Relaxed structures: amorphous Hf51Si29Ta20 oxide

A learned potential made each cell by melting and quenching, and DFT then relaxed it at 0 K.

A cell of the glass, with its volume free (Hf16O65Si9Ta6), relaxed in r2SCAN+rVV10:
96
Lattice="10.7849 0 0 0 10.7849 0 0 0 10.7849" pbc="T T T"
Ta 7.245 0.021 0.098
Si 2.357 0.078 0.149
Hf 0.779 4.749 0.108
O 7.689 7.208 0.139
O 3.638 0.989 0.515
O 2.049 6.381 0.597
O 10.28 6.224 0.663
O 4.382 3.549 0.847
O 4.949 6.787 0.89
O 8.544 3.186 1.326
O 10.478 8.664 1.321
O 6.197 9.332 1.317
O 6.243 1.001 1.636
O 1.569 10.613 1.554
Ta 6.774 7.517 1.676
O 8.463 10.756 1.798
O 1.032 4.226 2.025
O 7.006 5.406 1.958
Hf 4.454 1.778 2.12
Hf 4.878 5.17 2.18
Hf 0.691 7.099 2.159
O 2.301 8.257 2.574
O 2.568 2.122 2.75
O 8.029 8.408 2.798
Si 2.308 9.852 2.781
Ta 7.736 3.875 2.876
Hf 9.798 9.723 2.913
O 5.713 3.493 3.006
O 3.725 10.576 3.137
O 3.228 5.164 3.204
Hf 6.856 10.416 3.156
Si 1.745 4.618 3.436
O 5.681 6.813 3.387
O 9.079 4.946 3.697
O 10.555 8.072 3.81
O 0.762 5.852 3.912
O 1.06 10.262 3.851
Ta 1.517 1.729 4.226
O 5.705 0.979 4.3
O 5.732 9.167 4.415
O 8.525 10.472 4.39
O 10.421 1.664 4.451
O 7.753 2.8 4.456
O 1.662 3.569 4.656
Si 5.925 7.569 4.816
O 3.026 8.957 5.252
Hf 4.301 10.556 5.304
O 2.568 0.905 5.436
Ta 9.994 5.362 5.359
O 7.418 7.453 5.426
Hf 1.031 8.558 5.39
Hf 9.452 0.734 5.93
Hf 6.464 2.298 5.937
O 4.9 6.943 5.887
O 8.403 5.243 6.304
O 1.839 6.799 6.261
O 10.15 7.101 6.261
O 10.552 9.913 6.366
O 10.733 4.071 6.46
O 4.7 1.46 6.625
O 7.721 1.136 6.769
O 4.924 9.562 7.008
Hf 3.559 7.79 7.053
Ta 8.043 6.988 7.22
O 2.47 2.871 7.424
O 6.278 3.646 7.358
O 1.75 8.867 7.377
O 10.667 1.436 7.565
Si 3.56 1.712 7.786
O 7.269 8.653 7.845
O 2.794 0.316 7.985
Hf 0.713 7.039 8.04
Hf 0.7 3.256 8.136
O 6.752 6.06 8.195
Si 5.832 9.225 8.339
Hf 0.898 10.47 8.257
O 9.386 6.92 8.62
Si 6.355 4.561 8.677
O 2.669 6.871 8.731
O 0.624 5.202 8.839
O 4.853 8.032 8.891
O 4.346 2.235 9.121
O 0.252 8.701 9.263
O 4.885 4.708 9.416
O 6.023 10.393 9.44
O 7.508 4.077 9.743
O 1.204 0.677 9.976
O 10.134 3.33 10.019
Si 3.93 3.508 10.032
O 2.313 3.68 10.012
O 8.017 1.588 10.158
O 8.534 9.666 10.234
Hf 3.492 7.528 10.423
Hf 9.514 7.941 10.421
Si 8.573 3.076 10.459
O 2.887 9.369 10.511
